Relaxed surfaces of PbLu2Se4 (Pnma)

Miller indices refer to the conventional cell with roughly a = 12.5 Å, b = 4.0 Å, c = 14.8 Å. A slab's termination, or an adsorbate's site, needn't be the most stable one. Unless it was free, the lattice is the bulk crystal's, which may come from another functional.

A (100) slab (8 Lu, 4 Pb and 16 Se atoms), relaxed in r2SCAN+rVV10:
28
Lattice="4.0213 0 0 0 14.5649 0 0 0 27.6909" pbc="T T F"
Pb 3.016 13.871 7.507
Se 3.016 1.986 7.954
Se 3.016 6.807 9.164
Se 1.005 13.439 9.44
Lu 1.005 1.663 9.837
Lu 1.005 8.519 9.899
Se 3.016 10.41 10.057
Se 1.005 4.001 11.225
Lu 3.016 12.672 11.497
Se 3.016 0.901 11.735
Lu 3.016 5.815 11.697
Se 1.005 7.628 12.433
Se 1.005 12.05 13.248
Pb 1.005 2.279 13.665
Pb 3.016 9.561 14.026
Se 3.016 4.767 14.443
Se 3.016 0.346 15.258
Se 1.005 8.183 15.956
Lu 1.005 13.098 15.994
Lu 1.005 5.39 16.194
Se 3.016 11.283 16.466
Se 1.005 3.127 17.634
Lu 3.016 1.237 17.792
Lu 3.016 8.945 17.854
Se 3.016 6.157 18.25
Se 1.005 14.09 18.527
Se 1.005 9.268 19.737
Pb 1.005 6.588 20.184

A (001) slab (8 Lu, 4 Pb and 16 Se atoms), relaxed in r2SCAN+rVV10 with the first 12 atoms held:
28
Lattice="4.0213 0 0 0 12.559 0 0 0 28.8137" pbc="T T F"
Se 1.005 11.403 11.829
Lu 1.005 5.185 12.104
Lu 3.016 0.722 12.433
Se 1.005 2.543 13.16
Pb 3.016 9.473 13.288
Se 3.016 5.778 13.911
Se 3.016 12.057 14.902
Pb 3.016 3.194 15.526
Se 1.005 8.822 15.653
Lu 3.016 7.002 16.381
Lu 1.005 11.464 16.71
Se 1.005 5.123 16.985
Se 1.005 6.566 7.546
Pb 1.005 3.939 8.336
Se 3.016 10.067 8.341
Lu 3.016 7.494 9.233
Lu 1.005 11.719 9.194
Se 3.016 1.08 9.596
Se 3.016 4.677 10.246
Se 1.005 7.797 11.245
Se 1.005 1.517 17.568
Se 3.016 10.956 18.567
Se 3.016 7.359 19.217
Lu 3.016 1.214 19.581
Lu 1.005 5.44 19.619
Se 3.016 3.787 20.473
Pb 1.005 10.218 20.478
Se 1.005 0.286 21.268

A (101) slab (16 Lu, 8 Pb and 32 Se atoms), relaxed in r2SCAN+rVV10 with the first 31 atoms held:
56
Lattice="4.0213 0 0 0 19.2318 0 0 0 35.4308" pbc="T T F"
Se 1.005 3.461 12.489
Lu 1.005 0.791 13.174
Se 1.005 9.666 13.24
Pb 3.016 15.307 14.12
Lu 3.016 11.35 14.268
Se 3.016 6.142 14.448
Se 1.005 17.672 14.628
Se 3.016 1.56 14.992
Se 1.005 13.09 15.172
Lu 1.005 7.882 15.352
Pb 1.005 3.925 15.5
Se 3.016 9.566 16.38
Lu 3.016 18.441 16.446
Se 3.016 15.771 17.131
Se 1.005 6.811 17.892
Lu 1.005 14.016 17.863
Se 3.016 3.474 18.028
Se 1.005 19.079 18.3
Se 3.016 12.288 18.72
Pb 1.005 9.721 18.794
Lu 3.016 5.829 19.52
Lu 1.005 2.372 19.611
Pb 3.016 17.712 20.337
Se 1.005 15.145 20.412
Se 3.016 8.354 20.832
Se 1.005 4.727 21.103
Se 3.016 1.391 21.24
Lu 3.016 13.418 21.269
Se 1.005 11.662 22
Lu 1.005 8.992 22.686
Se 1.005 17.867 22.751
Se 3.016 8.077 8.05
Se 1.005 18.197 8.255
Lu 1.005 6.321 8.597
Se 3.016 14.505 8.562
Se 3.016 4.343 9.048
Pb 1.005 1.451 9.488
Lu 3.016 16.98 9.714
Lu 1.005 13.734 10.232
Pb 3.016 9.211 10.829
Se 1.005 6.957 11.2
Se 3.016 0.194 11.32
Se 3.016 12.314 11.614
Se 1.005 16.031 11.567
Lu 3.016 5.111 11.726
Pb 3.016 4.268 23.468
Lu 3.016 0.399 23.91
Se 3.016 14.349 24.034
Se 1.005 6.644 24.268
Se 3.016 9.899 24.442
Se 1.005 2.177 24.609
Pb 1.005 12.1 24.8
Lu 1.005 16.293 24.827
Se 3.016 17.701 25.958
Lu 3.016 7.766 26.17
Se 1.005 8.432 27.69

A (102) slab (16 Lu, 8 Pb and 32 Se atoms), relaxed in r2SCAN+rVV10 with the first 22 atoms held:
56
Lattice="4.0213 0 0 0 29.0353 0 0 0 27.1771" pbc="T T F"
Se 3.016 23.855 11.235
Lu 1.005 25.795 11.518
Se 1.005 13.834 11.686
Lu 1.005 18.382 11.784
Lu 1.005 3.378 11.882
Se 3.016 27.723 11.938
Se 3.016 10.726 12.908
Pb 3.016 7.681 13.009
Pb 1.005 22.105 12.954
Se 3.016 19.704 13.249
Se 3.016 2.026 13.257
Se 1.005 5.28 13.92
Se 1.005 16.637 13.928
Pb 3.016 14.236 14.223
Pb 1.005 28.66 14.169
Se 1.005 25.615 14.269
Se 1.005 8.618 15.239
Lu 3.016 3.928 15.296
Lu 3.016 17.959 15.393
Se 3.016 22.507 15.491
Lu 3.016 10.547 15.659
Se 1.005 12.486 15.942
Se 1.005 23.082 7.509
Se 1.005 6.02 7.559
Se 1.005 14.718 7.858
Pb 3.016 3.734 8.153
Pb 1.005 17.393 8.249
Se 1.005 26.954 8.901
Lu 3.016 22.253 8.958
Lu 3.016 7.145 9.141
Se 3.016 11.433 9.171
Se 1.005 1.74 9.528
Lu 3.016 28.633 9.473
Lu 3.016 14.121 9.684
Se 1.005 20.557 10.198
Se 3.016 16.969 10.321
Se 3.016 4.911 10.697
Se 1.005 8.272 10.671
Lu 1.005 11.151 11.006
Lu 3.016 25.191 16.171
Se 1.005 2.395 16.48
Se 3.016 28.07 16.506
Se 1.005 19.372 16.856
Se 3.016 15.784 16.979
Lu 1.005 22.22 17.493
Se 3.016 5.566 17.649
Lu 1.005 7.708 17.704
Lu 1.005 0.162 18.036
Se 1.005 24.909 18.007
Lu 1.005 14.088 18.219
Se 3.016 9.387 18.277
Pb 3.016 18.949 18.929
Pb 1.005 3.572 19.024
Se 3.016 21.624 19.319
Se 3.016 1.286 19.618
Se 3.016 13.259 19.668
